Relaxed point defects in NdHfSbO6 (P312)

Each is one defect in a periodic cell, named by the atoms that it adds and removes. Nearby atoms may have rearranged, and its site needn't be the most stable one. Unless it was free, the lattice is the bulk crystal's, which may come from another functional.

Nd in place of one O atom (Hf8Nd9O47Sb8, charge +3), loosely relaxed in r2SCAN:
72
Lattice="0 0 10.0871 5.3777 9.3145 0 -5.3777 9.3145 0" pbc="T T T"
Nd 0.491 9.021 0.039
Nd -2.703 10.775 0.194
O -0.664 10.84 1.163
O 1.784 3.238 1.265
O 2.35 9.362 1.339
O -0.735 1.591 1.442
O 1.508 6.703 1.359
O 1.942 12.274 1.356
O -0.754 13.962 1.389
O -1.072 16.71 1.411
O -0.714 4.837 1.456
O 1.663 15.704 1.495
O -1.089 7.72 1.599
Hf 0.091 12.311 2.303
Hf 0.153 3.225 2.442
Sb 2.884 10.92 2.457
Sb -0.031 15.441 2.524
Sb -0.009 6.299 2.582
Hf 2.709 7.786 2.723
Hf -2.674 7.532 2.884
Sb -2.701 10.624 3.095
O 0.89 4.84 3.543
O 1.189 10.989 3.502
O -1.614 2.96 3.561
O 0.748 13.969 3.562
O -1.689 15.571 3.643
O 0.782 16.996 3.557
O 0.888 7.704 3.67
O 3.45 9.409 3.652
O -1.503 12.008 3.688
O -1.65 6.155 3.77
O 1.043 1.95 3.91
O -2.039 9.092 4.099
Nd -2.618 13.829 5.016
Nd 5.27 9.4 5.098
Nd 0.119 9.527 5.056
Nd 2.611 13.721 5.062
O 1.584 2.93 6.424
O 1.69 6.156 6.388
O -3.459 9.314 6.35
O 1.978 9.339 6.396
O -1.122 11.163 6.357
O 1.716 15.608 6.433
O -0.868 16.936 6.427
O -0.818 4.628 6.485
O -0.807 7.619 6.458
O 4.205 10.972 6.529
O 1.558 12.155 6.47
O -0.777 14.082 6.551
Hf 2.671 7.669 7.316
Sb -2.785 10.855 7.292
Sb -0.002 6.121 7.478
Hf -2.61 7.743 7.462
Sb 0.081 15.567 7.549
Sb 2.538 10.861 7.586
Hf -0.111 3.061 7.659
Hf -0.114 12.462 7.692
O -1.946 9.442 8.514
O -1.61 6.371 8.635
O 1.082 7.332 8.619
O -4.36 7.634 8.648
O -4.402 10.823 8.601
O 0.868 10.909 8.647
O -1.956 12.25 8.649
O 0.667 4.65 8.673
O 3.043 9.278 8.668
O 3.499 12.184 8.72
O 0.723 14.052 8.686
O -1.536 15.898 8.686
Nd 4.799 8.981 9.946
Nd -2.661 4.787 10.086
Nd 2.577 5.135 10.082

Nd in place of one O atom (Hf8Nd9O47Sb8, charge +5), loosely relaxed in r2SCAN:
72
Lattice="0 0 10.0871 5.3777 9.3145 0 -5.3777 9.3145 0" pbc="T T T"
Nd -2.781 10.493 0.094
O 1.594 6.541 1.334
O -0.726 4.747 1.392
O -3.705 6.426 1.427
O 2.322 9.29 1.352
O 1.92 12.181 1.387
O -0.68 13.956 1.421
O -1.066 16.681 1.395
O -0.796 1.542 1.452
O -1.032 7.687 1.466
O -1.095 10.976 1.631
O -3.464 12.186 1.574
Hf 0.011 3.166 2.477
Sb 0.007 6.244 2.467
Sb 2.843 10.813 2.512
Hf 0.22 12.423 2.473
Sb 0.008 15.48 2.525
Hf -2.652 7.562 2.749
Hf 2.719 7.712 2.71
Sb -2.534 11.186 3.07
O 0.833 4.773 3.496
O 1.135 10.887 3.53
O 0.841 17.002 3.53
O -1.649 2.879 3.616
O 0.886 7.618 3.606
O -2.139 9.377 3.563
O 0.891 14.036 3.554
O -1.617 6.234 3.698
O 3.464 9.329 3.673
O -1.629 15.562 3.666
O -4.293 11.184 3.814
O -1.397 12.401 3.921
Nd 0.013 9.326 5.036
Nd -0.028 0.073 5.063
Nd 2.628 4.708 5.108
Nd 2.716 13.83 5.112
O -3.301 9.254 6.25
O 1.628 2.863 6.38
O 1.627 6.308 6.393
O -0.864 7.52 6.437
O 1.855 9.437 6.401
O -1.038 11.107 6.353
O -0.907 16.988 6.443
O -0.712 4.6 6.478
O 4.215 10.932 6.549
O 1.599 12.316 6.528
O 1.651 15.586 6.455
O -0.923 14.131 6.651
Sb -2.717 10.804 7.241
Hf 2.629 7.785 7.304
Sb 0.002 6.098 7.539
Hf -2.632 7.677 7.482
Hf -0.065 3.022 7.65
Sb 2.518 10.933 7.57
Sb 0.018 15.611 7.573
Hf -0.125 12.494 7.655
O -1.852 9.362 8.475
O -1.638 6.281 8.635
O 1.048 7.365 8.632
O -4.385 7.686 8.641
O -4.37 10.764 8.554
O 0.785 4.619 8.655
O 3.794 6.711 8.724
O 2.908 9.336 8.698
O 0.871 11.027 8.705
O -1.943 12.096 8.726
O 3.549 12.192 8.72
O 0.601 14.101 8.74
Nd 4.701 8.961 9.931
Nd 2.771 5.104 10.029
Nd 0.549 9.037 10.019
Nd 2.646 14.029 10.053

Nd in place of one O atom (Hf8Nd9O47Sb8, charge +2, atomic moments summing to 0.8 μB), loosely relaxed in r2SCAN:
72
Lattice="0 0 10.0871 5.3777 9.3145 0 -5.3777 9.3145 0" pbc="T T T"
Nd 2.641 4.986 0.02
Nd 0.358 9.064 0.04
Nd -2.676 10.57 0.272
O -1.765 8.468 1.141
O -0.633 11.05 1.069
O 1.765 3.154 1.263
O -0.731 4.698 1.429
O 1.583 6.596 1.352
O 2.254 9.356 1.352
O 1.947 12.29 1.403
O -0.751 14.006 1.437
O -1.02 16.745 1.42
O -0.776 1.532 1.455
O 1.677 15.629 1.48
Hf 0.14 3.142 2.429
Hf 0.09 12.356 2.351
Sb 2.842 10.892 2.477
Sb 0.01 15.478 2.545
Sb 0.006 6.201 2.606
Hf -2.631 7.619 2.696
Hf 2.704 7.763 2.675
Sb -2.681 10.679 3.152
O 1.139 10.959 3.513
O 0.852 17.082 3.467
O -1.63 2.912 3.587
O 0.87 4.761 3.571
O 3.436 9.387 3.647
O 0.755 14.007 3.609
O -1.723 6.192 3.737
O 0.955 7.662 3.706
O -1.51 12.098 3.745
O -1.641 15.617 3.673
O 1.013 1.906 3.956
O -1.981 9.096 4.07
Nd 2.651 13.762 5.044
Nd -2.6 13.883 5.039
Nd 0.133 9.445 5.069
Nd 5.261 9.362 5.083
O 1.636 2.949 6.448
O 1.689 6.176 6.417
O -0.832 7.575 6.438
O -3.463 9.322 6.36
O 2.025 9.341 6.394
O -1.088 11.135 6.357
O -0.873 16.903 6.444
O -0.79 4.622 6.501
O 4.254 10.977 6.529
O 1.604 12.184 6.493
O 1.698 15.588 6.453
O -0.786 14.058 6.583
Sb -2.753 10.853 7.315
Hf 2.675 7.676 7.367
Sb -0.002 6.125 7.504
Hf -2.619 7.734 7.454
Sb 2.579 10.863 7.575
Sb 0.071 15.545 7.577
Hf -0.066 3.054 7.669
Hf -0.098 12.427 7.695
O -1.893 9.425 8.462
O -1.62 6.358 8.641
O 1.028 7.414 8.603
O -4.368 10.815 8.625
O 0.908 10.885 8.639
O 0.691 4.663 8.683
O -4.359 7.622 8.654
O 3.114 9.292 8.657
O -1.926 12.183 8.676
O 3.54 12.168 8.728
O 0.7 14.029 8.714
O -1.549 15.873 8.714
Nd 4.84 8.986 9.948
Nd -2.659 4.738 10.085

Nd in place of one O atom (Hf8Nd9O47Sb8, charge +4, atomic moments summing to 0.7 μB), loosely relaxed in r2SCAN:
72
Lattice="0 0 10.0871 5.3777 9.3145 0 -5.3777 9.3145 0" pbc="T T T"
Nd 2.727 5.063 0.007
Nd 0.489 9.075 0.004
Nd -2.822 10.596 0.111
O -0.763 1.549 1.432
O -0.72 4.773 1.401
O 1.567 6.574 1.35
O 2.321 9.307 1.356
O 1.917 12.196 1.363
O -0.669 13.963 1.405
O -1.069 16.674 1.416
O -3.706 6.435 1.471
O -1.058 7.695 1.513
O -0.934 10.864 1.452
O -3.466 12.361 1.451
Hf 0.09 3.184 2.44
Hf 0.161 12.372 2.42
Sb -0.014 6.262 2.501
Sb 2.868 10.851 2.482
Sb 0.009 15.464 2.549
Hf 2.71 7.727 2.72
Hf -2.651 7.585 2.825
Sb -2.575 10.913 2.986
O 0.822 4.8 3.523
O 1.178 10.939 3.534
O -1.614 2.9 3.579
O 0.882 7.642 3.626
O 0.84 13.995 3.569
O 0.823 17.007 3.564
O -1.646 6.2 3.716
O 3.459 9.352 3.659
O -1.649 15.552 3.663
O 1.086 1.906 3.824
O -2.01 9.259 3.845
O -1.474 12.228 3.782
Nd 0.086 9.4 5.049
Nd -0.068 0.118 5.081
Nd 2.661 4.608 5.055
Nd 2.696 13.768 5.087
O -3.376 9.267 6.285
O -1.066 11.129 6.344
O 1.597 2.88 6.386
O 1.664 6.254 6.402
O -0.848 7.561 6.438
O 1.935 9.414 6.413
O 1.672 15.582 6.446
O -0.742 4.627 6.48
O 4.199 10.996 6.531
O 1.58 12.265 6.515
O -0.889 16.993 6.454
O -0.88 14.117 6.601
Sb -2.742 10.819 7.236
Hf 2.644 7.749 7.333
Sb 0.006 6.122 7.523
Hf -2.628 7.694 7.463
Sb 2.529 10.925 7.594
Sb 0.033 15.595 7.557
Hf -0.081 3.059 7.661
Hf -0.134 12.486 7.661
O -1.901 9.398 8.483
O -4.405 10.774 8.539
O -1.635 6.309 8.631
O 1.02 7.415 8.619
O -4.373 7.654 8.649
O 0.762 4.648 8.663
O 3.804 6.659 8.723
O 2.97 9.335 8.701
O 0.863 10.995 8.692
O -1.964 12.152 8.686
O 3.53 12.219 8.726
O 0.628 14.084 8.719
Nd 4.733 8.931 9.942
Nd -2.728 4.76 10.08

Nd in place of one Sb atom (Hf8Nd9O48Sb7, charge -2), loosely relaxed in r2SCAN:
72
Lattice="0 0 10.0871 5.3777 9.3145 0 -5.3777 9.3145 0" pbc="T T T"
Nd 2.665 4.626 0.026
Nd -5.34 9.304 0.027
Nd -0.014 9.35 0.027
Nd 2.687 13.968 0.011
O 1.503 3.093 1.273
O -3.425 9.067 1.27
O -0.763 11.122 1.273
O -0.808 4.773 1.422
O 1.665 6.333 1.411
O -0.889 7.598 1.434
O 1.969 9.359 1.408
O 4.338 10.943 1.431
O 1.851 12.281 1.422
O -0.754 14.053 1.431
O 1.648 15.54 1.422
O -0.938 16.901 1.412
Hf -0.055 3.127 2.519
Sb 0.006 6.203 2.518
Hf -2.682 7.7 2.52
Hf 2.69 7.759 2.51
Nd -2.691 10.867 2.54
Sb 2.683 10.862 2.516
Hf 0.048 12.451 2.521
Sb 0.003 15.526 2.518
O 0.758 4.727 3.605
O -1.639 6.217 3.614
O 0.953 7.569 3.629
O 3.396 9.359 3.625
O 1.029 10.943 3.603
O 3.519 12.279 3.614
O 0.812 14.093 3.614
O -1.656 15.659 3.624
O 0.903 16.914 3.606
O 0.739 1.787 3.768
O -1.928 9.059 3.771
O -1.505 12.426 3.774
Nd -0.016 9.29 5.016
Nd 5.366 9.332 5.017
Nd -2.664 13.969 5.016
Nd 2.688 13.97 5.028
O -0.717 4.713 6.467
O 1.658 6.336 6.472
O -0.933 7.58 6.471
O -3.429 9.372 6.471
O 1.975 9.365 6.47
O -1.024 10.968 6.473
O 4.344 10.989 6.469
O 1.758 12.238 6.471
O -3.609 12.255 6.472
O -0.718 14.027 6.47
O 1.653 15.645 6.469
O -0.942 16.891 6.47
Hf 0.002 3.104 7.56
Sb 0.003 6.211 7.568
Hf -2.692 7.76 7.56
Hf 2.688 7.76 7.576
Sb -2.689 10.866 7.556
Sb 2.693 10.861 7.567
Hf 0.002 12.414 7.561
Sb -0.005 15.523 7.568
O -1.956 9.371 8.646
O -4.349 10.973 8.646
O -1.762 12.245 8.649
O 0.721 4.714 8.659
O -1.66 6.329 8.657
O 0.933 7.584 8.667
O 3.418 9.368 8.664
O 1.036 10.984 8.658
O 3.629 12.237 8.659
O 0.719 14.022 8.659
O -1.66 15.641 8.667
O 0.933 16.891 8.66

Nd in place of one Sb atom (Hf8Nd9O48Sb7, charge -1, atomic moments summing to 0.8 μB), loosely relaxed in r2SCAN:
72
Lattice="0 0 10.0871 5.3777 9.3145 0 -5.3777 9.3145 0" pbc="T T T"
Nd -5.352 9.3 0.012
Nd -2.69 13.962 0.007
O 1.512 3.073 1.27
O -3.413 9.083 1.261
O -0.761 11.133 1.302
O -0.807 4.779 1.411
O 1.668 6.329 1.405
O -0.887 7.597 1.424
O 1.962 9.354 1.406
O 4.331 10.946 1.434
O 1.839 12.28 1.446
O 1.643 15.535 1.416
O -0.938 16.899 1.408
O -0.754 14.043 1.451
Hf -0.068 3.145 2.491
Sb 0.016 6.211 2.512
Hf -2.69 7.69 2.485
Hf 2.694 7.751 2.509
Sb 2.681 10.834 2.521
Nd -2.69 10.864 2.542
Sb 0 15.532 2.519
Hf 0.05 12.476 2.586
O 0.753 4.723 3.592
O -1.642 6.22 3.598
O 0.953 7.569 3.628
O 3.401 9.351 3.63
O 1.034 10.943 3.615
O 3.524 12.273 3.606
O 0.816 14.109 3.631
O -1.654 15.661 3.629
O 0.91 16.924 3.595
O 0.748 1.796 3.754
O -1.933 9.057 3.753
O -1.521 12.411 3.793
Nd 0.003 9.283 5.035
Nd 5.352 9.291 5.045
Nd -2.675 13.992 5.033
Nd -2.692 4.671 5.063
O -0.714 4.712 6.465
O 1.655 6.342 6.474
O -0.936 7.574 6.466
O -3.429 9.373 6.464
O 1.975 9.368 6.471
O -1.021 10.962 6.473
O 4.346 10.989 6.464
O 1.76 12.242 6.469
O -3.606 12.256 6.469
O -0.721 14.027 6.472
O 1.65 15.649 6.467
O -0.946 16.885 6.471
Hf 0.007 3.102 7.56
Sb 0 6.209 7.567
Hf -2.694 7.765 7.559
Hf 2.686 7.763 7.579
Sb -2.688 10.866 7.555
Sb 2.694 10.866 7.567
Hf -0.002 12.411 7.558
Sb -0.005 15.519 7.569
O -1.953 9.372 8.646
O -4.347 10.971 8.645
O 0.724 4.714 8.66
O -1.663 6.33 8.655
O 0.93 7.584 8.666
O 3.417 9.371 8.663
O 1.039 10.988 8.664
O -1.759 12.24 8.655
O 3.631 12.239 8.661
O 0.715 14.019 8.662
O -1.659 15.644 8.668
O 0.933 16.89 8.658
Nd -0.002 9.32 10.085
Nd 2.681 13.982 10.063

Hf in place of one O atom (Hf9Nd8O47Sb8, charge +2), loosely relaxed in r2SCAN:
72
Lattice="0 0 10.0871 5.3777 9.3145 0 -5.3777 9.3145 0" pbc="T T T"
Nd -2.666 4.757 0.032
Nd 0.29 8.912 0.036
O -0.941 10.938 1.063
O -3.569 12.267 1.129
O 1.815 12.281 1.349
O -0.943 1.638 1.402
O -0.67 4.795 1.43
O 1.534 6.67 1.419
O 2.13 9.384 1.432
O -0.778 14.054 1.394
O 1.667 15.67 1.541
O -1.043 16.812 1.476
O -1.035 7.602 1.622
Hf -0.03 12.362 2.283
Hf 0.122 3.124 2.365
Sb 2.755 10.946 2.483
Sb 0.027 6.22 2.619
Sb -2.743 10.558 2.615
Sb -0.039 15.484 2.565
Hf 2.688 7.826 2.733
Hf -2.646 7.539 2.878
O -1.738 12.018 3.427
O -1.662 2.988 3.54
O 0.928 4.711 3.498
O 1.041 11.018 3.499
O -4.361 11.068 3.628
O 0.65 13.945 3.594
O 0.826 16.96 3.629
O 0.896 7.627 3.739
O 3.409 9.459 3.687
O -1.709 15.596 3.671
O -1.618 6.154 3.8
O -1.982 9.199 3.874
Nd 0.072 9.475 5.044
Nd -2.551 13.777 4.972
Nd -0.048 0.138 5.065
Nd 2.613 13.779 5.119
O -1.037 11.413 6.116
O 1.416 2.825 6.256
O -3.314 9.172 6.307
O 1.714 6.147 6.377
O 1.949 9.332 6.409
O -0.835 16.976 6.418
O -3.553 6.338 6.534
O 1.652 12.192 6.516
O -0.714 14.132 6.516
O -0.828 4.609 6.552
O -0.771 7.694 6.623
O 4.246 10.889 6.613
Sb -2.705 10.87 7.026
Hf 2.701 7.675 7.317
Sb 0.043 6.086 7.5
Sb 0.133 15.612 7.527
Sb 2.531 10.828 7.616
Hf -2.552 7.788 7.738
Hf -0.062 12.529 7.688
Hf -0.094 2.986 7.751
O 0.775 4.6 8.642
O 0.793 10.856 8.592
O 0.818 14.094 8.645
O -1.53 6.303 8.715
O 1.158 7.27 8.668
O -4.379 7.658 8.69
O 3.093 9.268 8.686
O 3.469 12.179 8.741
O -1.497 15.884 8.652
O 0.841 1.607 8.988
O -1.672 12.618 8.984
O -1.974 9.166 9.195
Hf -2.584 11.054 9.792
Nd 4.903 9.102 9.975
Nd 2.639 5.233 10.053

Hf in place of one O atom (Hf9Nd8O47Sb8, charge +4), relaxed in r2SCAN:
72
Lattice="0 0 10.0871 5.3777 9.3145 0 -5.3777 9.3145 0" pbc="T T T"
Nd -2.649 4.738 0.008
Nd 0.425 8.976 0.036
Hf -2.531 11.109 0.054
O -0.825 10.951 1.045
O -3.574 12.392 1.154
O -0.844 1.64 1.411
O -0.674 4.829 1.426
O 1.493 6.744 1.374
O 4.271 7.419 1.391
O 2.251 9.384 1.372
O 1.864 12.278 1.368
O -0.826 13.974 1.391
O 1.639 15.638 1.485
O -1.066 7.692 1.6
Hf 0.045 12.356 2.341
Hf 0.105 3.189 2.414
Sb 2.818 10.935 2.471
Sb -0.071 15.452 2.502
Sb 0.002 6.277 2.594
Hf 2.69 7.822 2.739
Hf -2.682 7.491 2.823
Sb -2.749 10.565 2.877
O -1.644 2.995 3.543
O 0.929 4.785 3.488
O 1.104 10.972 3.495
O 0.776 16.976 3.525
O -1.604 11.947 3.592
O 0.675 13.959 3.566
O -1.71 15.59 3.641
O 0.885 7.665 3.711
O 3.454 9.445 3.657
O 1.022 1.859 3.765
O -1.643 6.144 3.763
O -2.106 9.104 3.993
Nd -2.592 13.823 4.996
Nd 5.321 9.373 5.069
Nd 0.052 9.468 5.06
Nd 2.597 13.769 5.076
O 1.584 2.897 6.412
O 1.678 6.158 6.374
O -3.422 9.283 6.426
O 1.967 9.335 6.39
O -1.109 11.131 6.428
O -0.845 16.904 6.4
O -0.832 4.64 6.528
O -3.602 6.321 6.501
O 1.637 12.152 6.487
O -0.702 14.044 6.511
O -0.818 7.681 6.564
O 4.291 10.908 6.583
Hf 2.699 7.666 7.289
Sb -2.791 10.848 7.306
Sb 0.014 6.138 7.502
Sb 0.093 15.552 7.543
Hf -2.621 7.746 7.612
Sb 2.585 10.814 7.593
Hf -0.103 3.079 7.67
Hf -0.021 12.456 7.676
O 1.143 7.314 8.648
O 0.903 10.878 8.648
O -1.542 15.827 8.631
O 0.698 4.658 8.673
O -1.563 6.391 8.715
O -4.394 7.624 8.683
O 3.131 9.243 8.658
O 3.532 12.153 8.731
O -1.895 12.315 8.705
O 0.757 14.047 8.683
O -2.041 9.54 8.771
O -4.255 10.947 8.76
Nd 4.879 9.054 9.996
Nd 2.561 5.265 10.073

Hf in place of one O atom (Hf9Nd8O47Sb8, charge +6), loosely relaxed in r2SCAN:
72
Lattice="0 0 10.0871 5.3777 9.3145 0 -5.3777 9.3145 0" pbc="T T T"
O 1.494 6.623 1.344
O 4.199 7.397 1.345
O -0.698 4.661 1.415
O 2.072 9.334 1.428
O -3.671 11.609 1.393
O 1.826 12.262 1.393
O -0.839 13.986 1.409
O 1.603 15.686 1.411
O -1.074 7.545 1.49
O 4.405 10.837 1.456
O -1.18 10.891 1.451
Hf 0.108 12.474 2.436
Hf -0.036 3.045 2.485
Sb -0.004 6.149 2.524
Sb 2.707 10.857 2.497
Sb -0.075 15.516 2.481
Hf -2.672 7.47 2.738
Hf 2.621 7.762 2.709
Sb -2.621 10.951 2.966
O 0.936 4.654 3.417
O 0.792 17.053 3.439
O 1.025 10.989 3.548
O 0.755 14.052 3.549
O -2.066 9.254 3.586
O 3.69 12.183 3.619
O -1.649 6.124 3.709
O 0.836 7.538 3.687
O 3.32 9.377 3.695
O -1.666 15.641 3.658
O -4.317 11.091 3.823
O -1.558 12.267 3.77
Nd 0.089 9.352 5.05
Nd 5.247 9.364 5.018
Nd 2.64 13.791 5.105
Nd -2.641 14.022 5.057
O -3.335 9.237 6.284
O 1.6 2.935 6.359
O 1.684 6.276 6.394
O 1.929 9.414 6.433
O -1.064 11.132 6.425
O -0.847 16.924 6.372
O -0.769 4.652 6.523
O -3.575 6.324 6.476
O -0.764 7.668 6.572
O 4.298 10.886 6.646
O 1.672 12.233 6.551
O -0.743 14.107 6.556
Sb -2.798 10.829 7.143
Hf 2.722 7.77 7.297
Sb 0.062 6.13 7.541
Sb 0.124 15.609 7.521
Hf -2.575 7.725 7.574
Hf -0.089 3.088 7.659
Sb 2.569 10.875 7.657
Hf -0.01 12.514 7.672
O -4.333 7.696 8.628
O 0.781 4.64 8.672
O -1.526 6.395 8.716
O 1.223 7.274 8.685
O 3.063 9.298 8.722
O -1.94 9.531 8.72
O -4.16 10.958 8.684
O 0.867 10.951 8.719
O 0.742 14.118 8.692
O -1.446 16.038 8.67
O 3.568 12.196 8.762
O -1.819 12.439 8.816
Hf -2.462 11.035 9.943
Nd 2.719 5.374 9.964
Nd 4.882 8.997 9.959
Nd -2.658 4.738 10.077
Nd 0.414 8.866 10.063

Hf in place of one O atom (Hf9Nd8O47Sb8, charge +3, atomic moments summing to 0.8 μB), loosely relaxed in r2SCAN:
72
Lattice="0 0 10.0871 5.3777 9.3145 0 -5.3777 9.3145 0" pbc="T T T"
Nd -2.662 4.755 0.026
Nd 0.322 8.933 0.016
O -0.895 10.945 1.075
O -3.582 12.299 1.152
O -0.913 1.632 1.401
O -0.679 4.796 1.43
O 1.512 6.683 1.388
O 4.316 7.482 1.429
O 2.143 9.392 1.401
O 1.825 12.292 1.36
O -0.801 14.03 1.393
O 1.66 15.665 1.521
O -1.053 7.633 1.612
Hf -0.005 12.369 2.324
Hf 0.105 3.141 2.398
Sb 2.764 10.943 2.468
Sb -0.051 15.485 2.533
Sb 0.015 6.232 2.601
Hf 2.678 7.826 2.704
Sb -2.754 10.554 2.739
Hf -2.659 7.523 2.868
O -1.662 2.979 3.543
O 0.926 4.734 3.493
O 1.061 11.011 3.507
O -1.698 11.996 3.502
O 0.651 13.963 3.586
O -1.709 15.612 3.648
O 0.806 16.974 3.59
O 1.004 1.779 3.692
O 0.891 7.631 3.717
O 3.399 9.451 3.665
O -1.628 6.146 3.785
O -2.02 9.162 3.94
Nd -2.562 13.827 4.976
Nd 5.281 9.409 5.055
Nd 0.088 9.453 5.051
Nd 2.601 13.771 5.1
O 1.471 2.88 6.298
O -1.058 11.274 6.267
O 1.705 6.16 6.375
O -3.386 9.191 6.351
O 1.972 9.334 6.408
O -0.833 16.936 6.409
O -0.833 4.628 6.548
O -3.563 6.32 6.53
O 1.656 12.178 6.518
O -0.698 14.087 6.511
O -0.787 7.686 6.597
O 4.27 10.902 6.604
Sb -2.783 10.849 7.102
Hf 2.712 7.674 7.316
Sb 0.04 6.11 7.503
Sb 0.123 15.581 7.535
Sb 2.561 10.822 7.617
Hf -0.105 3.04 7.715
Hf -2.57 7.762 7.693
Hf -0.039 12.495 7.688
O 0.848 10.866 8.628
O -1.504 15.861 8.647
O 0.752 4.628 8.653
O -1.529 6.342 8.726
O 1.161 7.29 8.659
O -4.374 7.635 8.692
O 3.129 9.259 8.679
O 3.504 12.166 8.75
O 0.793 14.074 8.669
O -4.384 10.927 8.843
O -1.762 12.522 8.875
O -1.978 9.321 9.009
Nd 2.616 5.246 10.046
Nd 4.923 9.089 9.966
Hf -2.544 11.09 9.953

Hf in place of one O atom (Hf9Nd8O47Sb8, charge +5, atomic moments summing to 0.7 μB), loosely relaxed in r2SCAN:
72
Lattice="0 0 10.0871 5.3777 9.3145 0 -5.3777 9.3145 0" pbc="T T T"
Nd -2.669 4.766 0.006
Nd 0.38 8.906 0.013
O -1.03 10.865 1.269
O -3.569 12.097 1.299
O -0.703 4.744 1.419
O 1.478 6.659 1.372
O 4.222 7.4 1.377
O 2.119 9.348 1.402
O 4.466 10.883 1.416
O 1.827 12.268 1.367
O -0.816 13.989 1.398
O -1.087 7.61 1.549
O 1.613 15.691 1.464
Hf 0.025 3.118 2.438
Hf 0.066 12.42 2.402
Sb 2.754 10.888 2.459
Sb -0.072 15.489 2.509
Sb -0.024 6.206 2.569
Hf 2.638 7.783 2.721
Hf -2.684 7.517 2.808
Sb -2.676 10.745 2.851
O 0.888 4.715 3.482
O 1.069 10.999 3.524
O 0.776 17.018 3.51
O -1.671 2.912 3.57
O -1.618 12.11 3.647
O 0.708 13.998 3.568
O 1.027 1.782 3.737
O -1.673 6.142 3.743
O 0.846 7.598 3.703
O 3.363 9.405 3.665
O -1.697 15.609 3.655
O -2.013 9.199 3.823
Nd 5.248 9.395 5.036
Nd -2.621 13.908 5.023
Nd 0.107 9.425 5.064
Nd 2.631 13.753 5.09
O -3.394 9.229 6.326
O 1.58 2.894 6.37
O 1.709 6.217 6.395
O 1.979 9.377 6.426
O -1.099 11.136 6.426
O -0.827 16.92 6.392
O -0.784 4.658 6.529
O -3.573 6.299 6.484
O 1.647 12.183 6.525
O -0.724 14.073 6.533
O -0.764 7.681 6.57
O 4.287 10.925 6.613
Sb -2.812 10.804 7.197
Hf 2.732 7.725 7.31
Sb 0.064 6.139 7.529
Sb 0.12 15.573 7.525
Hf -2.581 7.718 7.57
Sb 2.581 10.853 7.647
Hf -0.098 3.095 7.673
Hf -0.021 12.48 7.676
O 0.769 4.649 8.674
O -1.523 6.401 8.719
O 1.202 7.301 8.68
O -4.332 7.639 8.652
O 3.138 9.284 8.695
O -1.998 9.547 8.705
O -4.219 10.943 8.703
O 0.879 10.907 8.693
O 0.752 14.076 8.684
O -1.467 15.948 8.669
O 3.545 12.204 8.75
O -1.847 12.413 8.782
Nd 2.665 5.329 10.025
Nd 4.91 8.98 9.974
Hf -2.522 11.09 10.002

Hf in place of one Sb atom (Hf9Nd8O48Sb7, charge -1), loosely relaxed in r2SCAN:
72
Lattice="0 0 10.0871 5.3777 9.3145 0 -5.3777 9.3145 0" pbc="T T T"
Nd 2.672 4.631 0.021
Nd -5.351 9.31 0.021
Nd -0.014 9.339 0.022
Nd 2.688 13.969 0.024
O 1.688 2.97 1.386
O -0.751 4.728 1.421
O 1.661 6.327 1.421
O -0.916 7.595 1.426
O -3.412 9.287 1.382
O 1.965 9.367 1.419
O -0.958 11.024 1.383
O 4.349 10.968 1.425
O 1.786 12.257 1.424
O -0.738 14.031 1.425
O 1.658 15.61 1.422
O -0.931 16.9 1.422
Hf 0.013 3.094 2.52
Sb -0.006 6.201 2.519
Hf -2.688 7.777 2.519
Hf 2.689 7.759 2.519
Hf -2.689 10.865 2.52
Sb 2.688 10.872 2.52
Hf -0.015 12.407 2.521
Sb 0.009 15.517 2.519
O 0.741 4.717 3.615
O -1.656 6.293 3.615
O 0.935 7.581 3.621
O 3.415 9.367 3.618
O 1.029 10.964 3.615
O 3.594 12.253 3.619
O 0.752 14.042 3.617
O -1.658 15.64 3.618
O 0.921 16.907 3.616
O 0.957 1.704 3.654
O -1.963 9.285 3.657
O -1.684 12.28 3.659
Nd 0.011 0.021 5.021
Nd -0.029 9.309 5.019
Nd -2.673 13.948 5.019
Nd 2.688 13.97 5.015
O -0.725 4.712 6.466
O 1.663 6.321 6.467
O -0.931 7.586 6.466
O -3.414 9.369 6.466
O 1.959 9.367 6.466
O -1.029 10.982 6.469
O 4.348 10.983 6.465
O -3.618 12.244 6.468
O 1.76 12.243 6.468
O -0.723 14.026 6.464
O 1.659 15.641 6.467
O -0.929 16.904 6.467
Hf -0.003 3.104 7.563
Sb 0.003 6.209 7.564
Hf -2.689 7.756 7.564
Hf 2.689 7.759 7.564
Sb -2.688 10.865 7.564
Sb 2.69 10.86 7.563
Hf 0.003 12.419 7.564
Sb -0.002 15.524 7.564
O 0.726 4.711 8.662
O -1.659 6.323 8.659
O 0.931 7.588 8.662
O -1.961 9.369 8.659
O 3.422 9.367 8.66
O -4.348 10.98 8.659
O 1.031 10.981 8.661
O -1.756 12.241 8.661
O 3.622 12.24 8.66
O 0.727 14.026 8.66
O -1.662 15.634 8.661
O 0.933 16.898 8.664
